Relaxed structures from a DFT study of AlH(CH3) adsorbed on Al/Sc-terminated Al3Sc(111) precovered with 16.4 Al per nm²

They can include metastable forms and reference structures, such as a clean host or a free molecule. Learned potentials proposed many of the starting structures, and made any amorphous part.

A slab (Al68CH4Sc16), relaxed in rev-vdW-DF2 with the first 32 atoms held:
89
Lattice="11.5808 0 0 -5.7904 10.0292 0 0 0 27.5" pbc="T T F"
Sc 0 0 6
Al 2.895 0 6
Sc 5.79 0 6
Al 8.686 0 6
Al -1.448 2.507 6
Al 1.448 2.507 6
Al 4.343 2.507 6
Al 7.238 2.507 6
Sc -2.895 5.015 6
Al 0 5.015 6
Sc 2.895 5.015 6
Al 5.79 5.015 6
Al -4.343 7.522 6
Al -1.448 7.522 6
Al 1.448 7.522 6
Al 4.343 7.522 6
Al 1.448 0.836 8.364
Al 4.343 0.836 8.364
Al 7.238 0.836 8.364
Al 10.133 0.836 8.364
Sc 0 3.343 8.364
Al 2.895 3.343 8.364
Sc 5.79 3.343 8.364
Al 8.686 3.343 8.364
Al -1.448 5.85 8.364
Al 1.448 5.85 8.364
Al 4.343 5.85 8.364
Al 7.238 5.85 8.364
Sc -2.895 8.358 8.364
Al 0 8.358 8.364
Sc 2.895 8.358 8.364
Al 5.79 8.358 8.364
Al 0.009 1.683 10.713
Al 5.795 1.7 10.74
Sc 8.695 1.668 10.736
Al 4.328 4.189 10.731
Sc -0.014 6.704 10.732
Al 2.875 6.689 10.748
Sc 5.773 6.687 10.743
Al -4.325 9.182 10.73
Al -1.478 9.197 10.732
Al 1.432 9.197 10.702
Al 4.336 9.191 10.708
Sc 2.893 1.676 10.764
Al -1.468 4.192 10.778
Al 1.441 4.187 10.761
Al 7.251 4.175 10.804
Al -2.908 6.654 10.771
Sc 5.779 0.003 13.023
Al 2.862 10.02 13.048
Sc 5.799 10.008 13.027
Al -1.361 2.506 13.077
Al 4.373 2.51 13.124
Al 5.804 4.97 13.104
Al 0.032 5.086 13.061
Al -4.331 7.516 13.102
Al -1.464 7.533 13.105
Al 4.309 7.563 13.125
Al 1.453 2.49 13.159
Sc 2.902 5.038 13.154
Al 1.44 7.57 13.18
Al 7.257 2.458 13.295
Al -2.885 10.028 13.253
Sc -2.863 4.965 13.4
Al -0.212 8.405 15.423
Al 4.033 9.64 15.423
Al 7.317 0.444 15.465
Al 4.733 1.218 15.519
Al 0.118 1.552 15.51
Al 4.487 4.044 15.478
Al -0.563 4.221 15.472
Al 1.442 6.092 15.53
Al -2.773 7.305 15.491
Al 6.388 8.448 15.509
Al 9.163 2.399 15.569
Al 6.609 5.744 15.61
Al 2.022 3.317 15.688
Al 4.114 6.728 15.655
Al 2.387 0.313 16.12
Al 6.752 2.999 16.242
Al 8.731 4.798 16.804
Al -0.782 6.41 17.087
Al 2.473 8.257 17.061
Al 0.234 8.796 18.122
H -0.284 7.116 18.562
H 5.415 0.998 19.241
H -1.726 9.875 19.39
C -0.63 9.975 19.437
H -0.303 9.725 20.458

A slab (Al68CH4Sc16), relaxed in rev-vdW-DF2 with the first 32 atoms held:
89
Lattice="11.5808 0 0 -5.7904 10.0292 0 0 0 27.5" pbc="T T F"
Sc 0 0 6
Al 2.895 0 6
Sc 5.79 0 6
Al 8.686 0 6
Al -1.448 2.507 6
Al 1.448 2.507 6
Al 4.343 2.507 6
Al 7.238 2.507 6
Sc -2.895 5.015 6
Al 0 5.015 6
Sc 2.895 5.015 6
Al 5.79 5.015 6
Al -4.343 7.522 6
Al -1.448 7.522 6
Al 1.448 7.522 6
Al 4.343 7.522 6
Al 1.448 0.836 8.364
Al 4.343 0.836 8.364
Al 7.238 0.836 8.364
Al 10.133 0.836 8.364
Sc 0 3.343 8.364
Al 2.895 3.343 8.364
Sc 5.79 3.343 8.364
Al 8.686 3.343 8.364
Al -1.448 5.85 8.364
Al 1.448 5.85 8.364
Al 4.343 5.85 8.364
Al 7.238 5.85 8.364
Sc -2.895 8.358 8.364
Al 0 8.358 8.364
Sc 2.895 8.358 8.364
Al 5.79 8.358 8.364
Al -0.003 1.678 10.746
Al 5.798 1.69 10.735
Al 1.411 4.178 10.719
Al 4.333 4.191 10.671
Al 2.878 6.71 10.705
Sc 5.775 6.69 10.74
Al -4.343 9.193 10.739
Al -1.474 9.195 10.75
Al 1.433 9.203 10.726
Sc 2.879 1.685 10.754
Sc 8.69 1.672 10.77
Al -1.475 4.194 10.784
Al 7.258 4.178 10.769
Al -2.906 6.677 10.785
Sc -0.022 6.703 10.759
Al 4.333 9.195 10.751
Al 4.383 2.542 13.002
Sc 2.9 5.027 12.977
Al 5.812 4.971 13.001
Sc 5.794 0.007 13.079
Al 0.044 5.029 13.075
Al 1.466 7.506 13.1
Al 7.219 7.523 13.105
Sc -5.778 10.025 13.08
Al -2.863 10.022 13.145
Al -1.387 2.51 13.159
Al 4.338 7.535 13.239
Al 2.87 10.006 13.151
Al 1.475 2.494 13.29
Al 7.232 2.502 13.282
Sc -2.862 5.01 13.344
Al -1.411 7.524 13.264
Al 4.286 4.255 15.195
Al 4.384 1.633 15.513
Al -0.649 4.127 15.515
Al 1.618 5.574 15.467
Al 6.532 5.661 15.492
Al -3.118 7.366 15.539
Al 5.965 8.386 15.532
Al 6.926 0.875 15.648
Al -0.235 1.509 15.597
Al 8.78 2.681 15.631
Al -1.154 9.104 15.569
Al 2.105 0.21 15.733
Al 1.394 8.253 15.69
Al 3.645 9.731 15.756
Al 3.883 6.859 16.007
Al 1.962 2.963 16.103
Al -0.716 6.622 16.381
Al 6.236 3.311 16.806
Al -2.874 5.017 16.898
Al 3.564 4.599 17.722
H 5.215 3.682 18.135
C 3.009 5.011 19.57
H 2.042 5.536 19.577
H 3.757 5.651 20.062
H 2.909 4.087 20.159

A slab (Al68CH4Sc16), relaxed in rev-vdW-DF2 with the first 32 atoms held:
89
Lattice="11.5808 0 0 -5.7904 10.0292 0 0 0 27.5" pbc="T T F"
Sc 0 0 6
Al 2.895 0 6
Sc 5.79 0 6
Al 8.686 0 6
Al -1.448 2.507 6
Al 1.448 2.507 6
Al 4.343 2.507 6
Al 7.238 2.507 6
Sc -2.895 5.015 6
Al 0 5.015 6
Sc 2.895 5.015 6
Al 5.79 5.015 6
Al -4.343 7.522 6
Al -1.448 7.522 6
Al 1.448 7.522 6
Al 4.343 7.522 6
Al 1.448 0.836 8.364
Al 4.343 0.836 8.364
Al 7.238 0.836 8.364
Al 10.133 0.836 8.364
Sc 0 3.343 8.364
Al 2.895 3.343 8.364
Sc 5.79 3.343 8.364
Al 8.686 3.343 8.364
Al -1.448 5.85 8.364
Al 1.448 5.85 8.364
Al 4.343 5.85 8.364
Al 7.238 5.85 8.364
Sc -2.895 8.358 8.364
Al 0 8.358 8.364
Sc 2.895 8.358 8.364
Al 5.79 8.358 8.364
Al 0.001 1.7 10.715
Al 5.791 1.689 10.732
Sc -0.011 6.695 10.736
Al 2.893 6.672 10.744
Sc 5.779 6.697 10.731
Al -4.343 9.188 10.712
Al -1.454 9.196 10.689
Al 1.458 9.189 10.708
Al 4.327 9.202 10.732
Sc 2.906 1.677 10.76
Sc 8.681 1.668 10.77
Al -1.478 4.193 10.769
Al 1.442 4.18 10.759
Al 4.332 4.183 10.751
Al 7.245 4.186 10.792
Al -2.92 6.673 10.778
Sc 0.025 0.044 13
Al -2.889 10.004 13.044
Sc 0.009 9.969 13.001
Al -1.433 2.531 13.136
Al 1.446 2.501 13.144
Al 0.01 5.019 13.105
Al 5.761 5.027 13.064
Al -1.492 7.545 13.076
Al 1.492 7.511 13.07
Al 4.385 7.556 13.133
Al 7.205 2.449 13.156
Sc 2.886 5.008 13.167
Al -4.354 7.559 13.224
Al 4.355 2.489 13.273
Sc 8.664 5.019 13.327
Al 2.906 10.02 13.264
Al 6.065 3.643 15.384
Al -1.594 9.428 15.381
Al 1.8 0.512 15.454
Al -0.64 1.467 15.513
Al 6.113 6.224 15.529
Al 0.885 8.398 15.52
Al 8.501 2.559 15.607
Al -0.969 4.111 15.571
Al 1.189 5.766 15.567
Al -1.427 6.713 15.568
Al 3.408 7.2 15.615
Al 5.504 8.791 15.594
Al 6.395 1.004 15.724
Al 1.572 3.163 15.776
Al 3.982 2.062 16.141
Al 3.057 9.903 16.107
Al 3.717 4.721 16.279
Al -3.65 8.002 16.497
Al 8.234 4.974 16.668
Al -2.082 6.55 18.213
H -3.192 7.939 18.189
H -0.326 7.757 19.635
H -0.062 5.993 19.689
C -0.83 6.781 19.707
H -1.35 6.734 20.676

A slab (Al68CH4Sc16), relaxed in rev-vdW-DF2 with the first 32 atoms held:
89
Lattice="11.5808 0 0 -5.7904 10.0292 0 0 0 27.5" pbc="T T F"
Sc 0 0 6
Al 2.895 0 6
Sc 5.79 0 6
Al 8.686 0 6
Al -1.448 2.507 6
Al 1.448 2.507 6
Al 4.343 2.507 6
Al 7.238 2.507 6
Sc -2.895 5.015 6
Al 0 5.015 6
Sc 2.895 5.015 6
Al 5.79 5.015 6
Al -4.343 7.522 6
Al -1.448 7.522 6
Al 1.448 7.522 6
Al 4.343 7.522 6
Al 1.448 0.836 8.364
Al 4.343 0.836 8.364
Al 7.238 0.836 8.364
Al 10.133 0.836 8.364
Sc 0 3.343 8.364
Al 2.895 3.343 8.364
Sc 5.79 3.343 8.364
Al 8.686 3.343 8.364
Al -1.448 5.85 8.364
Al 1.448 5.85 8.364
Al 4.343 5.85 8.364
Al 7.238 5.85 8.364
Sc -2.895 8.358 8.364
Al 0 8.358 8.364
Sc 2.895 8.358 8.364
Al 5.79 8.358 8.364
Al 5.782 1.711 10.726
Al 4.321 4.193 10.742
Sc 0.003 6.695 10.728
Sc 5.785 6.697 10.736
Al -4.328 9.194 10.726
Al -1.479 9.206 10.721
Al 1.44 9.196 10.709
Al 4.341 9.196 10.697
Al 0.004 1.693 10.757
Sc 2.88 1.683 10.784
Sc 8.688 1.668 10.752
Al -1.462 4.185 10.778
Al 1.45 4.18 10.752
Al 7.243 4.183 10.784
Al -2.893 6.667 10.75
Al 2.88 6.69 10.761
Sc 5.777 0.05 13
Al -1.405 7.564 13.046
Sc 5.775 9.969 13.025
Al 4.339 2.532 13.107
Al 0 4.986 13.051
Al 5.77 4.988 13.073
Al 4.297 7.53 13.11
Al 7.241 7.514 13.066
Al 2.87 10.004 13.079
Al -1.426 2.477 13.192
Al 7.254 2.487 13.196
Sc 2.877 5.018 13.195
Al 1.409 7.539 13.244
Al 1.473 2.422 13.296
Sc 8.68 5.008 13.314
Al -2.898 10.016 13.314
Al -2.692 7.152 15.316
Al 0.118 3.597 15.4
Al 7.363 0.45 15.473
Al 4.8 1.338 15.513
Al 4.535 4.037 15.471
Al 6.722 5.636 15.546
Al 6.439 8.346 15.486
Al -0.599 8.746 15.5
Al 4.026 9.418 15.475
Al -0.279 6.113 15.583
Al 0.501 0.958 15.716
Al 4.245 6.68 15.68
Al 9.564 2.12 15.949
Al 7.068 3.06 15.876
Al 1.841 7.77 16.062
Al 2.496 2.504 16.219
Al 2.196 5.119 16.414
Al -2.955 9.592 16.587
Al -2.517 4.834 16.701
Al -3.856 7.078 17.794
H -2.957 8.618 18.063
H 5.748 6.201 19.189
C 6.491 7.001 19.331
H 5.962 7.957 19.46
H 7.05 6.789 20.256

A slab (Al68CH4Sc16), relaxed in rev-vdW-DF2 with the first 32 atoms held:
89
Lattice="11.5808 0 0 -5.7904 10.0292 0 0 0 27.5" pbc="T T F"
Sc 0 0 6
Al 2.895 0 6
Sc 5.79 0 6
Al 8.686 0 6
Al -1.448 2.507 6
Al 1.448 2.507 6
Al 4.343 2.507 6
Al 7.238 2.507 6
Sc -2.895 5.015 6
Al 0 5.015 6
Sc 2.895 5.015 6
Al 5.79 5.015 6
Al -4.343 7.522 6
Al -1.448 7.522 6
Al 1.448 7.522 6
Al 4.343 7.522 6
Al 1.448 0.836 8.364
Al 4.343 0.836 8.364
Al 7.238 0.836 8.364
Al 10.133 0.836 8.364
Sc 0 3.343 8.364
Al 2.895 3.343 8.364
Sc 5.79 3.343 8.364
Al 8.686 3.343 8.364
Al -1.448 5.85 8.364
Al 1.448 5.85 8.364
Al 4.343 5.85 8.364
Al 7.238 5.85 8.364
Sc -2.895 8.358 8.364
Al 0 8.358 8.364
Sc 2.895 8.358 8.364
Al 5.79 8.358 8.364
Al -0.005 1.693 10.699
Al 5.787 1.701 10.728
Al 1.425 4.176 10.733
Al 4.345 4.174 10.739
Sc -0.009 6.697 10.728
Al 2.895 6.682 10.727
Al -4.347 9.194 10.711
Al -1.463 9.196 10.701
Al 1.455 9.192 10.682
Al 4.331 9.187 10.729
Sc 2.897 1.674 10.783
Sc 8.682 1.669 10.76
Al -1.48 4.205 10.786
Al 7.25 4.198 10.796
Al -2.917 6.674 10.793
Sc 5.777 6.693 10.782
Sc 0.002 0.051 12.998
Al 1.489 7.497 13.029
Sc 0.041 10 12.971
Al -1.432 2.549 13.123
Al 1.427 2.51 13.13
Sc 2.875 4.987 13.056
Al 5.724 4.988 13.129
Al -1.475 7.563 13.1
Al -2.868 10.007 13.132
Al 2.891 9.992 13.143
Al 7.242 2.471 13.152
Al -0.006 5.049 13.15
Al -4.32 7.608 13.161
Al 4.353 2.49 13.301
Al 4.379 7.528 13.296
Sc 8.644 5.042 13.39
Al -0.21 1.642 15.423
Al -1.292 9.529 15.443
Al 6.611 3.739 15.504
Al 1.533 5.943 15.503
Al 6.67 6.337 15.472
Al 1.214 8.525 15.458
Al 6.747 1.093 15.568
Al 8.933 2.639 15.63
Al 2.036 3.318 15.632
Al -1.169 6.801 15.619
Al 5.89 8.889 15.613
Al 2.142 0.644 15.653
Al 4.238 4.88 15.679
Al 9.257 0 15.847
Al -0.507 4.248 15.802
Al 3.758 7.378 16.076
Al 4.398 2.195 16.188
Al -3.286 8.198 16.615
Al -2.849 4.996 16.793
Al 7.132 6.362 18.204
H -3.522 7.894 18.307
H 5.1 5.528 19.52
H 5.158 7.311 19.539
C 5.768 6.397 19.614
H 6.231 6.374 20.611

A slab (Al67Sc16), relaxed in rev-vdW-DF2 with the first 32 atoms held:
83
Lattice="11.5808 0 0 -5.7904 10.0292 0 0 0 27.5" pbc="T T F"
Sc 0 0 6
Al 2.895 0 6
Sc 5.79 0 6
Al 8.686 0 6
Al -1.448 2.507 6
Al 1.448 2.507 6
Al 4.343 2.507 6
Al 7.238 2.507 6
Sc -2.895 5.015 6
Al 0 5.015 6
Sc 2.895 5.015 6
Al 5.79 5.015 6
Al -4.343 7.522 6
Al -1.448 7.522 6
Al 1.448 7.522 6
Al 4.343 7.522 6
Al 1.448 0.836 8.364
Al 4.343 0.836 8.364
Al 7.238 0.836 8.364
Al 10.133 0.836 8.364
Sc 0 3.343 8.364
Al 2.895 3.343 8.364
Sc 5.79 3.343 8.364
Al 8.686 3.343 8.364
Al -1.448 5.85 8.364
Al 1.448 5.85 8.364
Al 4.343 5.85 8.364
Al 7.238 5.85 8.364
Sc -2.895 8.358 8.364
Al 0 8.358 8.364
Sc 2.895 8.358 8.364
Al 5.79 8.358 8.364
Al 0.001 1.689 10.73
Sc 2.893 1.671 10.743
Al 5.8 1.708 10.73
Al 1.438 4.178 10.742
Al 4.342 4.186 10.73
Sc -0.016 6.692 10.699
Al 2.879 6.694 10.74
Al -4.328 9.177 10.736
Al -1.478 9.195 10.731
Al 1.437 9.199 10.701
Al 4.334 9.185 10.72
Sc 8.707 1.667 10.771
Al -1.465 4.185 10.781
Al 7.254 4.183 10.811
Al -2.914 6.658 10.776
Sc 5.771 6.69 10.775
Sc 5.788 0.042 13.005
Al 0.028 5.066 13.043
Sc 5.79 10.007 13.024
Al 1.44 2.486 13.11
Al 4.358 2.535 13.113
Al 7.276 2.476 13.147
Sc 2.913 5.024 13.099
Al -1.457 7.546 13.072
Al 1.448 7.564 13.103
Al 2.863 10.002 13.124
Al 2.905 0.013 13.235
Al -1.394 2.487 13.248
Al 5.8 4.991 13.174
Al -4.328 7.53 13.164
Al 4.309 7.553 13.218
Sc -2.869 4.997 13.411
Al -0.195 8.425 15.312
Al 1.446 6.003 15.38
Al 7.313 0.478 15.533
Al 4.778 1.377 15.508
Al 0.198 1.467 15.535
Al -0.571 4.246 15.503
Al 3.986 9.581 15.544
Al 2.074 3.28 15.588
Al 4.477 4.203 15.565
Al -2.65 7.374 15.56
Al 6.405 8.553 15.557
Al 6.915 3.206 15.722
Al 6.631 5.905 15.718
Al 4.06 6.867 15.875
Al 2.528 0.268 16.133
Al 9.316 2.29 16.136
Al -2.765 4.916 16.857
Al 1.859 8.065 17.095
Al -0.494 6.573 17.247
